Relaxed structures: CuPd(110) on TaN(001) (rock salt structure)

The metal film is strained to fit the substrate, and the learned potential PET-MAD placed it. DFT then relaxed the substrate's upper half and the film's two nearest planes, with the rest of the film rigid.

The substrate's slab alone (16 N and 16 Ta atoms), relaxed in r2SCAN+rVV10:
32
Lattice="3.1021 3.1021 0 -6.2042 6.2042 0 0 0 26.7323" pbc="T T F"
N -1.56 1.561 5.5
N 1.542 1.561 5.5
N -4.662 4.663 5.5
N -1.56 4.663 5.5
Ta -0.009 0.008 5.83
Ta -3.111 3.111 5.83
Ta -0.009 3.111 5.83
Ta -3.111 6.213 5.83
N 0 0 7.877
Ta -1.551 1.551 7.877
Ta 1.551 1.551 7.877
N -3.102 3.102 7.877
N 0 3.102 7.877
Ta -4.653 4.653 7.877
Ta -1.551 4.653 7.877
N -3.102 6.204 7.877
N -1.596 1.735 10.041
N -1.494 4.478 10.048
N -4.711 4.828 10.044
N -4.609 7.574 10.047
Ta 0.162 3.071 10.149
Ta -0.156 6.245 10.149
Ta 2.94 3.135 10.152
Ta -2.95 6.165 10.151
Ta 1.55 1.575 12.117
Ta 1.56 4.623 12.115
Ta -1.573 4.688 12.117
Ta -1.545 7.729 12.122
N -3.084 3.093 12.448
N -0.024 3.111 12.436
N -6.184 6.197 12.45
N -3.13 6.213 12.461

The strained film alone (12 Cu and 12 Pd atoms), relaxed in r2SCAN+rVV10:
24
Lattice="3.1021 3.1021 0 -6.2042 6.2042 0 0 0 26.7323" pbc="T T F"
Pd -0.862 2.408 14.938
Cu 1.731 2.929 14.919
Pd -2.924 4.481 14.939
Cu -0.338 4.997 14.921
Pd -4.994 6.557 14.932
Cu -2.401 7.077 14.933
Cu 0.091 1.296 16.991
Cu -1.976 3.363 16.99
Pd 0.609 3.88 16.997
Cu -4.043 5.43 16.989
Pd -1.458 5.947 16.998
Pd -3.527 8.017 16.998
Pd -1.033 2.239 19.079
Cu 1.553 2.756 19.079
Pd -3.101 4.307 19.079
Cu -0.516 4.824 19.079
Pd -5.169 6.375 19.079
Cu -2.584 6.892 19.079
Cu 0.002 1.205 21.176
Cu -2.067 3.273 21.176
Pd 0.518 3.79 21.176
Cu -4.135 5.341 21.176
Pd -1.55 5.858 21.176
Pd -3.618 7.926 21.176

The substrate's slab alone (16 N and 16 Ta atoms), relaxed in r2SCAN+rVV10:
32
Lattice="3.1021 3.1021 0 -6.2042 6.2042 0 0 0 26.7323" pbc="T T F"
N -1.56 1.561 5.5
N 1.542 1.561 5.5
N -4.662 4.663 5.5
N -1.56 4.663 5.5
Ta -0.009 0.008 5.83
Ta -3.111 3.111 5.83
Ta -0.009 3.111 5.83
Ta -3.111 6.213 5.83
N 0 0 7.877
Ta -1.551 1.551 7.877
Ta 1.551 1.551 7.877
N -3.102 3.102 7.877
N 0 3.102 7.877
Ta -4.653 4.653 7.877
Ta -1.551 4.653 7.877
N -3.102 6.204 7.877
N -1.533 1.56 10.061
N -4.635 4.662 10.061
N -1.533 4.662 10.061
N -4.635 7.764 10.061
Ta -3.088 3.11 10.227
Ta 0.014 3.11 10.227
Ta -6.19 6.212 10.227
Ta -3.088 6.212 10.227
Ta 1.54 1.545 12.175
Ta -1.562 4.647 12.175
Ta 1.54 4.647 12.175
Ta -1.562 7.749 12.175
N -0.009 3.096 12.534
N 3.093 3.096 12.534
N -3.111 6.199 12.534
N -0.009 6.199 12.534

The strained film alone (12 Cu and 12 Pd atoms), relaxed in r2SCAN+rVV10:
24
Lattice="3.1021 3.1021 0 -6.2042 6.2042 0 0 0 26.7323" pbc="T T F"
Pd -0.556 2.498 14.648
Cu 2.029 3.015 14.623
Pd -2.624 4.566 14.648
Cu -0.039 5.083 14.623
Pd -4.692 6.634 14.648
Cu -2.107 7.151 14.623
Cu 0.477 1.462 16.707
Cu -1.591 3.53 16.707
Pd 0.994 4.047 16.703
Cu -3.66 5.598 16.707
Pd -1.074 6.115 16.703
Pd -3.142 8.183 16.703
Pd -0.555 2.499 18.79
Cu 2.03 3.016 18.79
Pd -2.623 4.567 18.79
Cu -0.038 5.084 18.79
Pd -4.691 6.635 18.79
Cu -2.106 7.152 18.79
Cu 0.479 1.465 20.887
Cu -1.589 3.533 20.887
Pd 0.996 4.05 20.887
Cu -3.657 5.601 20.887
Pd -1.072 6.118 20.887
Pd -3.14 8.186 20.887
